Relaxed structures from a DFT study of F on O's site in amorphous InGaZnO4

They can include metastable forms and reference structures, such as a clean host or a free molecule. Learned potentials proposed many of the starting structures, and made any amorphous part.

A periodic cell (FGa24In24O95Zn24, charge +1), relaxed in r2SCAN:
168
Lattice="12.9211 0 0 0 12.9211 0 0 0 12.9211" pbc="T T T"
O 11.308 3.407 0.011
Zn 11.933 5.258 0.109
Ga 8.857 6.877 0.089
O 3.575 12.289 0.059
O 8.316 3.724 0.304
O 9.012 11.495 0.256
In 3.705 4.683 0.487
O 2.829 6.746 0.506
Ga 9.927 0.1 0.632
O 5.923 7.861 0.643
Ga 4.1 8.163 0.821
O 1.194 11.236 0.841
O 11.37 9.743 1.041
O 5.803 4.855 1.14
O 6.433 1.515 1.17
O 3.437 2.442 1.311
In 7.447 9.812 1.281
O 0.498 2.585 1.43
O 9.572 1.682 1.493
In 12.102 7.868 1.474
Ga 12.452 11.101 1.527
O 11.438 12.671 1.626
Ga 7.896 2.514 1.664
O 12.838 5.882 1.655
O 3.646 9.664 1.721
O 8.138 6.562 1.809
Ga 6.226 6.471 2.007
In 2.871 11.535 2.028
In 11.445 2.708 2.053
Zn 4.858 1.435 2.337
Ga 1.979 3.153 2.304
Zn 1.651 6.543 2.299
O 2.792 4.84 2.388
O 4.516 7.226 2.649
O 0.895 8.446 2.625
Zn 9.533 5.77 2.797
O 6.103 10.03 2.853
O 10.749 4.395 3.035
O 8.782 9.967 2.964
O 3.718 0.077 3.133
O 10.763 7.348 3.167
O 8.05 3.064 3.386
O 12.523 10.979 3.39
O 4.819 2.738 3.738
Zn 12.269 5.42 3.725
In 4.189 9.158 3.696
In 11.238 12.613 3.847
Zn 3.759 5.94 3.927
O 6.347 5.861 3.91
Ga 9.829 8.739 3.881
O 11.532 1.788 3.957
Ga 0.804 9.702 3.973
O 2.473 10.598 4.024
O 9.128 0.276 4.052
O 1.811 2.745 4.073
O 1.097 6.06 4.221
In 6.408 3.823 4.328
Ga 7.231 9.751 4.261
Zn 9.559 2.239 4.355
O 8.165 8.18 4.661
Ga 3.43 2.979 4.926
In 2.908 12.675 5.019
F 8.769 5.467 5.072
O 3.311 7.669 5.129
O 0.889 0.222 5.153
Ga 7.329 6.726 5.2
Ga 7.838 12.77 5.229
In 0.175 2.394 5.349
O 5.51 9.399 5.33
O 3.906 4.706 5.406
O 10.589 9.519 5.356
O 6.073 0.161 5.474
O 12.073 4.337 5.523
Ga 1.529 7.264 5.486
O 0.506 8.799 5.62
O 7.748 10.902 5.638
O 11.23 12.386 5.909
O 3.545 1.548 6.088
O 9.544 2.775 6.206
O 6.42 3.427 6.324
In 9.753 11.091 6.504
In 10.234 4.699 6.606
Zn 4.672 8.03 6.599
In 5.612 11.169 6.638
O 3.55 11.577 6.651
Ga 12.873 12.623 6.672
O 6.518 6.847 6.812
O 1.677 3.555 6.922
In 11.701 8.546 6.903
In 5.664 1.592 6.998
O 10.502 6.835 7.029
O 8.604 12.893 6.977
Zn 0.179 4.862 7.101
O 1.313 6.448 7.182
O 0.041 1.459 7.29
In 3.098 5.098 7.277
Zn 6.688 4.953 7.443
Ga 9.057 1.671 7.552
O 0.432 11.174 7.648
Zn 2.26 10.724 7.712
Zn 2.35 1.923 7.77
O 3.962 6.85 7.975
O 5.474 9.583 8.036
O 8.621 5.091 8.077
O 10.658 10.101 8.065
O 5.778 12.607 8.225
O 11.616 4.303 8.259
Zn 6.666 8.111 8.419
O 4.351 2.052 8.545
Ga 9.387 6.746 8.544
O 7.515 2.005 8.561
Zn 12.052 2.345 8.691
Zn 1.669 7.691 8.742
O 2.741 9.275 8.818
O 10.301 1.505 8.874
O 12.707 8.369 8.927
O 8.444 8.27 8.971
O 2.13 0.523 9.137
O 5.99 4.886 9.196
Zn 7.347 0.132 9.273
O 3.129 4.418 9.298
In 12.357 10.444 9.428
Zn 9.377 9.848 9.538
In 4.188 0.158 9.559
Zn 7.94 3.762 9.611
Ga 4.385 9.532 9.58
In 4.441 6.26 9.941
O 8.907 11.834 9.929
O 11.934 12.524 9.93
O 10.427 6.383 9.975
In 4.854 3.338 10.112
Ga 11.243 4.654 10.076
Ga 10.25 0.244 10.185
O 5.496 8.103 10.21
Ga 0.791 0.021 10.306
O 12.757 3.125 10.334
O 2.25 6.669 10.418
In 1.447 4.582 10.513
O 1.093 11.116 10.538
O 4.117 11.15 10.471
O 9.687 3.754 10.579
O 10.854 9.587 10.824
In 11.774 7.628 10.915
O 12.577 5.569 11.147
O 6.529 12.886 11.113
O 4.367 1.566 11.243
O 6.745 3.175 11.211
O 4.79 4.998 11.627
Zn 7.868 11.581 11.631
O 7.592 6.227 11.838
Zn 6.686 8.175 11.774
O 0.951 0.869 11.911
O 9.902 1.022 11.859
Ga 1.961 7.575 11.997
O 3.295 8.896 12.019
In 2.35 10.732 12.047
Zn 5.189 11.652 12.103
Zn 6.228 1.541 12.172
Ga 9.663 2.921 12.197
O 2.138 3.645 12.221
Zn 0.14 2.61 12.306
O 0.298 8.175 12.334
Ga 6.729 4.684 12.387
O 6.519 10.335 12.359
In 2.798 1.442 12.566
Zn 10.098 9.885 12.586
O 8.533 8.692 12.718
O 10.691 6.835 12.912

A periodic cell (FGa24In24O95Zn24, charge +1), relaxed in HSE06:
168
Lattice="12.9211 0 0 0 12.9211 0 0 0 12.9211" pbc="T T T"
O 11.31 3.412 0.015
Zn 11.92 5.274 0.105
Ga 8.843 6.887 0.091
O 3.57 12.278 0.056
O 8.305 3.694 0.29
O 9.032 11.503 0.253
In 3.695 4.694 0.478
O 2.828 6.752 0.506
Ga 9.945 0.104 0.629
O 5.901 7.85 0.65
Ga 4.09 8.163 0.84
O 1.204 11.242 0.859
O 11.395 9.747 1.021
O 5.782 4.86 1.117
O 6.433 1.513 1.171
O 3.421 2.421 1.311
In 7.45 9.825 1.291
O 0.487 2.595 1.438
O 9.585 1.679 1.496
In 12.09 7.875 1.475
Ga 12.46 11.101 1.536
O 11.443 12.665 1.628
Ga 7.902 2.497 1.662
O 12.818 5.899 1.656
O 8.126 6.537 1.797
O 3.644 9.655 1.75
Ga 6.215 6.459 2.006
In 2.881 11.523 2.035
In 11.443 2.719 2.054
Zn 4.853 1.439 2.345
Ga 1.978 3.145 2.3
Zn 1.634 6.546 2.284
O 2.78 4.834 2.367
O 0.871 8.451 2.627
O 4.516 7.218 2.667
Zn 9.546 5.786 2.786
O 6.107 10.022 2.849
O 10.757 4.4 3.025
O 8.775 9.974 2.967
O 3.725 0.056 3.139
O 10.743 7.37 3.149
O 8.043 3.042 3.385
O 12.514 10.983 3.395
O 4.813 2.753 3.74
Zn 12.281 5.413 3.726
In 4.188 9.154 3.708
In 11.234 12.622 3.832
O 11.539 1.787 3.95
O 6.36 5.831 3.903
Zn 3.731 5.93 3.929
Ga 9.808 8.742 3.883
Ga 0.796 9.705 3.971
O 2.463 10.593 4.022
O 9.136 0.273 4.063
O 1.81 2.756 4.076
O 1.111 6.071 4.218
In 6.415 3.804 4.329
Ga 7.221 9.756 4.262
Zn 9.562 2.235 4.364
O 8.137 8.172 4.63
Ga 3.427 2.985 4.931
In 2.912 12.68 5.014
F 8.768 5.475 5.103
O 3.305 7.684 5.135
O 0.911 0.234 5.164
Ga 7.321 6.717 5.189
Ga 7.854 12.759 5.24
In 0.177 2.389 5.342
O 5.503 9.422 5.326
O 3.88 4.71 5.42
O 10.565 9.485 5.372
O 6.098 0.163 5.501
O 12.068 4.328 5.522
Ga 1.528 7.272 5.487
O 0.488 8.793 5.616
O 7.759 10.898 5.638
O 11.251 12.345 5.876
O 3.558 1.551 6.084
O 9.546 2.773 6.219
O 6.405 3.426 6.32
In 9.77 11.081 6.49
In 10.239 4.689 6.623
Zn 4.668 8.03 6.6
In 5.609 11.178 6.638
O 3.556 11.577 6.627
Ga 12.872 12.63 6.661
O 6.516 6.849 6.8
O 1.68 3.552 6.93
In 11.695 8.538 6.907
In 5.668 1.596 7.003
O 10.522 6.821 7.043
O 8.641 12.878 6.971
Zn 0.181 4.855 7.09
O 1.313 6.449 7.176
O 0.008 1.466 7.267
In 3.084 5.101 7.286
Zn 6.688 4.956 7.446
Ga 9.074 1.653 7.555
Zn 2.26 10.734 7.695
O 0.439 11.206 7.666
Zn 2.375 1.928 7.769
O 3.96 6.837 7.977
O 5.491 9.587 8.027
O 8.625 5.09 8.084
O 10.672 10.108 8.055
O 5.769 12.609 8.229
O 11.618 4.306 8.261
Zn 6.678 8.114 8.414
O 4.366 2.053 8.549
Ga 9.398 6.739 8.547
O 7.532 1.99 8.553
Zn 12.051 2.351 8.69
Zn 1.672 7.696 8.744
O 2.757 9.276 8.785
O 10.308 1.491 8.882
O 12.709 8.382 8.923
O 8.458 8.265 8.956
O 2.138 0.522 9.136
O 5.965 4.887 9.188
Zn 7.338 0.126 9.281
O 3.109 4.415 9.3
In 12.364 10.447 9.425
Zn 9.394 9.846 9.527
In 4.189 0.167 9.562
Zn 7.95 3.745 9.612
Ga 4.391 9.541 9.555
In 4.438 6.263 9.934
O 8.908 11.836 9.942
O 11.942 12.515 9.949
O 10.445 6.383 9.972
In 4.841 3.35 10.109
Ga 11.255 4.654 10.077
Ga 10.258 0.235 10.192
O 5.481 8.109 10.206
Ga 0.802 0.012 10.302
O 12.771 3.137 10.33
O 2.255 6.675 10.424
In 1.452 4.586 10.531
O 1.094 11.112 10.547
O 4.122 11.154 10.451
O 9.7 3.753 10.581
O 10.862 9.579 10.818
In 11.778 7.629 10.911
O 12.582 5.569 11.144
O 6.526 12.892 11.124
O 4.358 1.573 11.235
O 6.726 3.191 11.201
O 4.768 5.003 11.615
Zn 7.867 11.6 11.651
O 7.581 6.231 11.845
Zn 6.661 8.183 11.791
O 0.974 0.876 11.896
O 9.916 1.024 11.861
Ga 1.962 7.582 11.999
O 3.27 8.916 12.053
In 2.338 10.743 12.06
Zn 5.185 11.641 12.086
Zn 6.223 1.556 12.17
Ga 9.674 2.922 12.197
O 2.141 3.65 12.228
Zn 0.146 2.608 12.307
O 0.292 8.152 12.327
Ga 6.721 4.688 12.381
O 6.527 10.342 12.379
In 2.808 1.435 12.564
Zn 10.101 9.879 12.588
O 8.524 8.7 12.743
O 10.675 6.843 12.912

A periodic cell (FGa24In24O95Zn24, charge -1), relaxed in r2SCAN:
168
Lattice="12.9211 0 0 0 12.9211 0 0 0 12.9211" pbc="T T T"
O 11.31 3.394 0.016
O 3.578 12.325 0.041
Zn 11.941 5.246 0.137
Ga 8.89 6.88 0.091
O 8.327 3.77 0.311
O 9.006 11.51 0.26
In 3.731 4.707 0.453
O 2.873 6.758 0.456
Ga 9.886 0.136 0.623
O 5.962 7.887 0.65
Ga 4.127 8.182 0.799
O 1.208 11.274 0.854
O 11.416 9.766 1.013
O 5.804 4.899 1.073
O 6.439 1.613 1.184
O 3.473 2.492 1.329
In 7.429 9.78 1.288
O 0.503 2.615 1.44
O 9.527 1.698 1.52
In 12.142 7.891 1.469
Ga 12.459 11.145 1.531
O 0.015 5.943 1.584
O 11.402 12.691 1.621
Ga 7.88 2.63 1.734
O 3.672 9.71 1.668
O 8.161 6.554 1.795
Ga 6.251 6.46 2.016
In 2.911 11.587 2.016
In 11.434 2.664 2.068
Ga 1.985 3.207 2.294
Zn 1.727 6.561 2.33
Zn 4.902 1.56 2.423
O 2.856 4.866 2.39
O 4.486 7.262 2.593
O 0.938 8.482 2.618
Zn 9.517 5.745 2.835
O 10.846 4.452 2.894
O 8.785 9.942 2.947
O 6.102 10.03 2.867
O 3.667 0.183 3.112
O 10.783 7.359 3.139
O 8.11 3.226 3.429
O 12.525 11.012 3.392
Zn 12.28 5.445 3.687
In 4.195 9.152 3.664
In 11.117 12.577 3.847
O 5.03 2.757 3.923
Zn 4.014 5.909 3.944
O 6.267 5.861 3.869
Ga 9.806 8.705 3.889
O 11.505 1.747 3.959
Ga 0.818 9.734 3.965
O 2.509 10.612 4
O 1.836 2.776 4.063
O 9.049 0.21 4.164
O 1.064 6.088 4.196
Ga 7.233 9.755 4.279
Zn 9.46 2.162 4.421
O 8.129 8.141 4.627
Ga 3.474 2.984 4.883
In 6.644 3.71 4.887
F 8.936 5.6 4.956
In 2.977 12.625 5.027
O 3.325 7.633 5.098
O 0.948 0.221 5.182
Ga 7.287 6.664 5.17
In 0.172 2.372 5.329
O 5.494 9.311 5.32
O 10.572 9.518 5.348
Ga 7.628 12.858 5.334
O 3.883 4.696 5.447
O 5.744 12.638 5.376
O 12.092 4.341 5.483
Ga 1.545 7.263 5.459
O 0.534 8.82 5.608
O 7.739 10.883 5.651
O 7.28 1.795 5.869
O 11.228 12.36 5.904
O 3.497 1.549 6.064
O 9.763 2.757 6.243
In 9.695 11.113 6.49
In 10.258 4.727 6.581
Zn 4.689 7.935 6.568
In 5.524 11.007 6.669
O 3.464 11.546 6.733
Ga 12.871 12.618 6.653
O 6.523 6.934 6.817
In 5.517 1.31 6.875
O 1.643 3.545 6.94
In 11.71 8.592 6.897
O 10.532 6.86 7.038
Zn 0.169 4.864 7.071
O 8.512 12.783 7.134
O 1.291 6.455 7.156
O 0.037 1.451 7.296
Zn 6.703 4.934 7.259
In 3.064 5.075 7.289
Ga 8.848 1.693 7.419
O 0.387 11.175 7.669
Zn 2.288 1.903 7.768
Zn 2.204 10.707 7.811
O 8.63 5.112 8.046
O 3.887 6.856 7.976
O 5.41 9.513 8.099
O 10.639 10.119 8.058
O 5.745 12.521 8.243
O 11.624 4.329 8.253
Zn 6.675 8.102 8.439
O 4.369 2.002 8.472
Ga 9.402 6.759 8.538
O 7.477 2.045 8.648
Zn 11.924 2.343 8.626
Zn 1.661 7.669 8.727
O 10.182 1.515 8.791
O 12.705 8.395 8.926
O 2.679 9.273 8.938
O 5.973 4.871 9.02
O 8.448 8.269 9.011
Zn 7.369 0.107 9.196
O 2.124 0.544 9.177
O 3.142 4.361 9.291
In 12.318 10.478 9.446
Zn 9.37 9.868 9.538
In 4.188 0.151 9.58
Zn 8.008 3.746 9.553
Ga 4.345 9.487 9.663
In 4.451 6.221 9.896
O 11.901 12.581 9.948
In 4.949 3.304 10.004
O 10.448 6.39 9.968
O 8.906 11.824 9.963
Ga 10.198 0.303 10.136
Ga 11.271 4.66 10.073
O 5.491 8.062 10.244
Ga 0.759 0.067 10.328
O 12.748 3.097 10.302
O 2.253 6.629 10.398
In 1.452 4.542 10.495
O 4.102 11.148 10.497
O 9.712 3.779 10.585
O 1.049 11.159 10.568
O 10.851 9.591 10.831
In 11.791 7.634 10.913
O 6.521 12.908 11.11
O 4.384 1.606 11.219
O 6.786 3.204 11.187
O 12.596 5.556 11.152
O 4.82 4.975 11.56
Zn 7.857 11.6 11.636
O 9.864 1.053 11.848
O 7.628 6.245 11.817
Zn 6.72 8.155 11.768
O 0.974 0.898 11.939
Ga 1.984 7.57 11.958
O 3.308 8.912 11.974
In 2.337 10.743 12.048
Zn 5.197 11.672 12.107
Zn 6.261 1.574 12.174
Ga 9.652 2.946 12.202
O 2.14 3.654 12.232
Zn 0.131 2.618 12.306
O 0.338 8.215 12.291
Ga 6.747 4.706 12.352
O 6.52 10.344 12.364
In 2.834 1.486 12.573
Zn 10.099 9.912 12.597
O 8.552 8.697 12.719
O 10.723 6.846 12.898

A periodic cell (FGa24In24O95Zn24, charge -1), relaxed in HSE06:
168
Lattice="12.9211 0 0 0 12.9211 0 0 0 12.9211" pbc="T T T"
O 11.316 3.402 0.023
O 3.57 12.316 0.035
Zn 11.932 5.265 0.13
Ga 8.878 6.891 0.093
O 9.036 11.524 0.25
O 8.314 3.741 0.297
In 3.719 4.721 0.445
O 2.869 6.76 0.452
Ga 9.913 0.141 0.619
O 5.942 7.889 0.657
Ga 4.109 8.185 0.816
O 1.212 11.277 0.866
O 11.438 9.764 1.001
O 5.783 4.912 1.052
O 6.439 1.608 1.185
O 3.461 2.468 1.328
In 7.417 9.773 1.296
O 0.494 2.623 1.45
O 9.546 1.699 1.517
In 12.134 7.894 1.475
Ga 12.466 11.14 1.543
O 12.917 5.957 1.588
O 11.409 12.682 1.629
Ga 7.887 2.61 1.73
O 3.675 9.712 1.692
O 8.149 6.536 1.782
Ga 6.239 6.46 2.009
In 2.913 11.577 2.017
In 11.435 2.685 2.074
Ga 1.989 3.194 2.291
Zn 1.713 6.552 2.33
Zn 4.898 1.559 2.433
O 2.847 4.855 2.372
O 4.468 7.266 2.596
O 0.916 8.483 2.624
Zn 9.521 5.767 2.839
O 10.842 4.459 2.893
O 8.773 9.936 2.94
O 6.102 10.017 2.869
O 3.67 0.156 3.117
O 10.765 7.377 3.128
O 8.097 3.195 3.429
O 12.517 11.011 3.399
Zn 12.277 5.445 3.694
In 4.192 9.15 3.672
In 11.127 12.594 3.84
O 5.023 2.756 3.936
O 6.255 5.872 3.855
Ga 9.789 8.709 3.89
O 11.514 1.753 3.953
Zn 4.027 5.902 3.951
Ga 0.809 9.732 3.968
O 2.497 10.605 3.998
O 1.838 2.777 4.063
O 9.062 0.206 4.174
O 1.06 6.095 4.2
Ga 7.229 9.758 4.281
Zn 9.461 2.156 4.43
O 8.113 8.138 4.612
Ga 3.47 2.986 4.895
In 6.651 3.685 4.892
F 8.933 5.609 4.969
In 2.956 12.623 5.016
O 3.321 7.638 5.099
O 0.948 0.229 5.184
Ga 7.278 6.659 5.155
In 0.176 2.373 5.321
O 5.485 9.323 5.317
Ga 7.645 12.852 5.348
O 10.558 9.493 5.358
O 5.769 12.624 5.382
O 12.084 4.328 5.487
O 3.864 4.695 5.46
Ga 1.544 7.265 5.461
O 0.52 8.812 5.609
O 7.757 10.876 5.646
O 7.269 1.78 5.89
O 11.24 12.333 5.881
O 3.501 1.538 6.058
O 9.742 2.764 6.253
In 9.708 11.105 6.475
In 10.259 4.718 6.598
Zn 4.688 7.928 6.563
Ga 12.864 12.629 6.648
In 5.514 11.007 6.659
O 3.464 11.541 6.702
O 6.523 6.936 6.802
In 5.506 1.285 6.863
O 1.653 3.543 6.937
In 11.701 8.583 6.898
O 10.547 6.848 7.049
Zn 0.175 4.856 7.059
O 8.539 12.772 7.125
O 1.295 6.452 7.153
O 0.023 1.462 7.275
Zn 6.705 4.936 7.264
In 3.057 5.078 7.298
Ga 8.861 1.676 7.43
O 0.392 11.21 7.686
Zn 2.307 1.906 7.767
Zn 2.202 10.718 7.794
O 3.886 6.848 7.978
O 10.65 10.124 8.046
O 8.635 5.112 8.059
O 5.436 9.524 8.09
O 5.736 12.522 8.243
O 11.629 4.332 8.254
Zn 6.69 8.106 8.424
O 4.389 2.001 8.468
Ga 9.414 6.753 8.544
Zn 11.932 2.351 8.626
O 7.513 2.032 8.669
Zn 1.663 7.675 8.729
O 10.203 1.497 8.793
O 12.706 8.408 8.919
O 2.699 9.277 8.903
O 5.938 4.877 9.01
O 8.462 8.265 8.998
Zn 7.359 0.104 9.207
O 2.136 0.54 9.175
O 3.12 4.358 9.291
In 12.323 10.478 9.442
Zn 9.386 9.87 9.527
In 4.192 0.162 9.581
Zn 8.03 3.729 9.564
Ga 4.356 9.501 9.631
In 4.447 6.228 9.892
In 4.934 3.317 9.996
O 10.468 6.391 9.965
O 8.906 11.83 9.972
O 11.911 12.57 9.967
Ga 10.209 0.294 10.141
Ga 11.288 4.66 10.075
O 5.476 8.072 10.239
Ga 0.772 0.055 10.325
O 12.763 3.114 10.301
O 2.258 6.637 10.403
In 1.459 4.55 10.515
O 4.108 11.152 10.478
O 9.732 3.78 10.594
O 1.053 11.152 10.572
O 10.857 9.587 10.825
In 11.791 7.638 10.91
O 12.604 5.56 11.15
O 6.515 12.912 11.123
O 4.376 1.613 11.208
O 6.764 3.223 11.176
O 4.798 4.983 11.55
Zn 7.86 11.623 11.658
O 9.886 1.058 11.849
O 7.616 6.251 11.825
Zn 6.697 8.159 11.779
O 0.997 0.904 11.923
Ga 1.981 7.577 11.96
O 3.281 8.93 12.01
In 2.329 10.755 12.056
Zn 5.193 11.662 12.092
Zn 6.256 1.591 12.169
Ga 9.668 2.947 12.208
O 2.146 3.657 12.239
Zn 0.137 2.616 12.309
Ga 6.736 4.712 12.347
O 0.328 8.195 12.282
O 6.529 10.354 12.385
In 2.843 1.483 12.568
Zn 10.103 9.907 12.602
O 8.543 8.704 12.736
O 10.709 6.855 12.896
